Relaxed structures: R-3c AlF3(0001) on R-3c CaCO3(10-14)

2 cells of AlF3(0001) on 1 of CaCO3(10-14), with [11-20] along [1-210]; the film is strained by +4.4% and −3.1% in the plane and −0.4% along its normal. The learned potential PET-MAD placed the film on the substrate, for up to three pairs of terminations. DFT then relaxed up to 6 Å on each side of the interface, with the rest of the substrate held and the rest of the film rigid, and the same atoms of each slab alone.

The interface (18 Al, 12 C, 12 Ca, 54 F and 36 O atoms), relaxed in r2SCAN+rVV10:
132
Lattice="5.0064 0 0 0 8.0444 0 0 0 50.4" pbc="T T F"
O 4.182 1.812 7
O 0.812 5.827 7.007
O 1.251 2.42 7.579
O 3.743 6.442 7.579
C 4.97 2.534 7.675
C 0.024 6.555 7.676
Ca 2.519 0.426 7.754
Ca 2.481 4.445 7.756
O 4.492 3.443 8.479
O 0.503 7.471 8.472
O 1.89 4.855 9.949
O 3.112 0.83 9.95
C 2.493 1.647 10.729
O 1.21 1.677 10.736
Ca 4.998 3.685 10.726
C 2.508 5.67 10.73
O 3.791 5.7 10.739
Ca 0.004 7.705 10.725
O 3.162 2.425 11.501
O 1.838 6.445 11.503
O 0.645 3.927 12.973
O 4.361 7.949 12.973
C 0 0.708 13.751
O 1.291 0.708 13.751
Ca 2.503 2.719 13.751
C 0 4.73 13.751
O 3.716 4.73 13.751
Ca 2.503 6.741 13.751
O 4.361 1.512 14.528
O 0.645 5.534 14.528
O 1.858 3.021 15.988
O 3.149 7.043 15.988
Ca 0 1.813 16.766
C 2.503 3.824 16.766
O 3.794 3.824 16.766
Ca 0 5.835 16.766
O 1.212 7.846 16.766
C 2.503 7.846 16.766
O 3.149 0.605 17.543
O 1.858 4.627 17.543
O 0.634 2.069 19
O 4.421 6.102 18.971
O 3.707 2.966 19.635
C 4.991 2.943 19.679
Ca 2.519 0.956 19.838
Ca 2.505 4.988 19.775
C 4.962 6.851 19.858
O 1.233 6.991 19.914
O 0.612 3.782 20.428
O 4.193 7.452 20.704
O 1.223 1.399 21.96
O 3.071 4.87 22.097
O 3.405 1.529 22.179
Ca 4.972 3.423 22.647
C 2.275 1.277 22.7
O 1.202 5.822 22.85
C 2.449 5.624 22.901
Ca 4.857 7.804 22.92
O 3.162 6.276 23.837
O 2.159 0.799 23.899
F 1.665 3.265 24.323
F 4.805 1.532 24.352
F 4.29 4.194 24.551
Al 1.272 1.828 25.269
Al 3.626 5.503 25.404
F 0.145 6.035 26.122
F 0.826 0.34 26.285
F 2.772 1.913 26.288
F 2.628 6.686 26.293
F 0.242 2.748 26.487
F 3.086 4.366 26.617
Al 1.178 7 27.34
Al 3.716 2.909 27.433
F 4.189 1.536 28.446
F 1.592 5.575 28.365
F 4.693 7.178 28.355
F 2.216 7.979 28.427
F 2.197 3.093 28.466
F 4.676 3.978 28.506
Al 3.695 0.177 29.47
Al 1.192 4.201 29.462
F 0.17 0.409 30.513
F 2.67 1.238 30.499
F 0.679 2.836 30.507
F 2.673 4.431 30.513
F 0.166 5.26 30.499
F 3.183 6.859 30.507
Al 1.193 1.494 31.543
Al 3.696 5.516 31.543
F 1.704 0.151 32.578
F 4.725 1.75 32.587
F 2.217 2.58 32.572
F 4.207 4.173 32.578
F 2.221 5.772 32.587
F 4.72 6.602 32.572
Al 3.696 2.834 33.615
Al 1.192 6.856 33.615
F 2.67 3.919 34.644
F 0.166 7.941 34.644
F 3.183 1.496 34.652
F 0.17 3.09 34.657
F 0.679 5.518 34.652
F 2.673 7.112 34.657
Al 3.696 0.153 35.687
Al 1.193 4.176 35.687
F 2.221 0.409 36.732
F 4.72 1.239 36.716
F 1.704 2.832 36.722
F 4.725 4.432 36.732
F 2.217 5.262 36.716
F 4.207 6.854 36.722
Al 3.692 5.493 37.747
Al 1.195 1.459 37.772
F 2.676 1.713 38.799
F 0.19 2.546 38.81
F 3.192 4.126 38.765
F 0.146 5.741 38.789
F 2.709 6.58 38.811
F 0.742 0.093 38.872
Al 3.704 2.798 39.824
Al 1.226 6.686 39.856
F 1.685 5.266 40.743
F 4.197 1.349 40.776
F 2.326 2.96 40.937
F 4.648 3.887 40.887
F 4.798 6.946 41.005
F 2.195 7.749 41.007
Al 3.726 0.029 41.766
Al 1.102 3.804 41.948
F 0.654 2.355 42.671
F 1.36 4.888 43.165
F 3.675 0.073 43.379

The strained slab of R-3c AlF3(0001) alone (18 Al and 54 F atoms), relaxed in r2SCAN+rVV10:
72
Lattice="5.0064 0 0 0 8.0444 0 0 0 33.6" pbc="T T F"
F 3.728 5.611 7.044
F 1.038 0.749 7.274
F 1.747 3.302 7.772
Al 1.286 1.849 8.471
Al 3.664 5.635 8.649
F 0.184 5.959 9.412
F 2.594 6.756 9.413
F 2.74 1.765 9.54
F 0.054 2.693 9.471
F 3.204 4.313 9.641
F 0.696 0.395 9.689
Al 3.689 2.858 10.589
Al 1.16 7.018 10.56
F 1.641 5.565 11.543
F 2.199 3.116 11.606
F 4.717 3.939 11.619
F 4.687 7.121 11.611
F 2.239 7.955 11.633
F 4.197 1.532 11.652
Al 1.192 4.199 12.639
Al 3.702 0.164 12.665
F 0.173 0.398 13.697
F 2.672 1.227 13.684
F 0.682 2.825 13.692
F 2.676 4.42 13.697
F 0.169 5.249 13.684
F 3.186 6.847 13.692
Al 1.196 1.483 14.727
Al 3.699 5.505 14.727
F 1.707 0.14 15.762
F 4.727 1.739 15.772
F 2.22 2.569 15.756
F 4.21 4.162 15.762
F 2.224 5.761 15.772
F 4.723 6.591 15.756
Al 3.698 2.823 16.8
Al 1.195 6.845 16.8
F 3.186 1.484 17.836
F 0.173 3.079 17.842
F 2.672 3.908 17.828
F 0.682 5.507 17.836
F 2.676 7.101 17.842
F 0.169 7.93 17.828
Al 3.699 0.142 18.872
Al 1.196 4.165 18.872
F 2.224 0.398 19.916
F 4.723 1.228 19.901
F 1.707 2.821 19.907
F 4.727 4.42 19.916
F 2.22 5.25 19.901
F 4.21 6.843 19.907
Al 3.695 5.482 20.931
Al 1.198 1.448 20.956
F 3.195 4.115 21.95
F 2.679 1.702 21.983
F 0.193 2.534 21.994
F 0.149 5.729 21.973
F 2.712 6.569 21.996
F 0.745 0.082 22.057
Al 3.707 2.787 23.008
Al 1.229 6.675 23.041
F 1.688 5.255 23.928
F 4.199 1.338 23.96
F 2.329 2.949 24.122
F 4.651 3.876 24.072
F 4.801 6.935 24.19
F 2.198 7.738 24.192
Al 3.728 0.017 24.95
Al 1.104 3.793 25.133
F 0.657 2.343 25.855
F 1.363 4.877 26.349
F 3.678 0.062 26.563

The strained slab of R-3c AlF3(0001) alone (18 Al and 54 F atoms), relaxed in r2SCAN+rVV10:
72
Lattice="5.0064 0 0 0 8.0444 0 0 0 34.56" pbc="T T F"
F 1.916 4.338 6.576
Al 1.861 4.376 8.193
F 2.204 0.438 8.784
F 0.304 4.59 8.87
F 2.3 2.904 8.965
F 2.93 5.436 8.975
F 4.897 7.111 9.158
Al 4.428 5.772 10.029
Al 1.976 1.443 10.056
F 0.8 2.524 10.873
F 3.433 1.757 10.981
F 3.959 4.24 10.998
F 0.926 5.763 11.082
F 1.396 0.223 11.209
F 3.364 6.646 11.16
Al 4.413 2.853 12.041
Al 1.887 6.851 12.145
F 4.87 1.463 13.097
F 2.933 3.079 13.083
F 0.465 3.857 13.084
F 2.393 5.491 13.177
F 0.396 7.049 13.164
F 2.9 7.914 13.198
Al 4.409 0.092 14.176
Al 1.905 4.114 14.176
F 0.883 0.348 15.218
F 3.383 1.177 15.204
F 1.393 2.775 15.212
F 3.387 4.37 15.218
F 0.88 5.199 15.204
F 3.896 6.798 15.212
Al 1.906 1.433 16.248
Al 4.41 5.455 16.248
F 2.417 0.09 17.283
F 0.431 1.689 17.293
F 2.93 2.519 17.277
F 4.92 4.112 17.283
F 2.935 5.711 17.293
F 0.427 6.541 17.277
Al 4.409 2.773 18.32
Al 1.905 6.795 18.32
F 3.383 3.858 19.349
F 0.88 7.88 19.349
F 3.896 1.435 19.357
F 0.883 3.029 19.363
F 1.393 5.457 19.357
F 3.387 7.051 19.363
Al 4.41 0.092 20.392
Al 1.906 4.115 20.392
F 2.907 0.288 21.405
F 0.413 1.181 21.411
F 2.392 2.735 21.398
F 0.46 4.364 21.488
F 2.939 5.147 21.491
F 4.888 6.766 21.472
Al 1.898 1.371 22.43
Al 4.419 5.382 22.533
F 3.376 1.609 23.394
F 1.439 7.999 23.39
F 0.943 2.446 23.517
F 3.968 3.985 23.589
F 3.465 6.491 23.626
F 0.821 5.675 23.694
Al 4.434 2.447 24.543
Al 1.991 6.752 24.528
F 4.837 1.078 25.406
F 2.954 2.741 25.646
F 2.399 5.248 25.552
F 0.325 3.62 25.688
F 1.982 7.643 25.913
Al 1.871 3.844 26.377
F 1.851 3.945 28.001
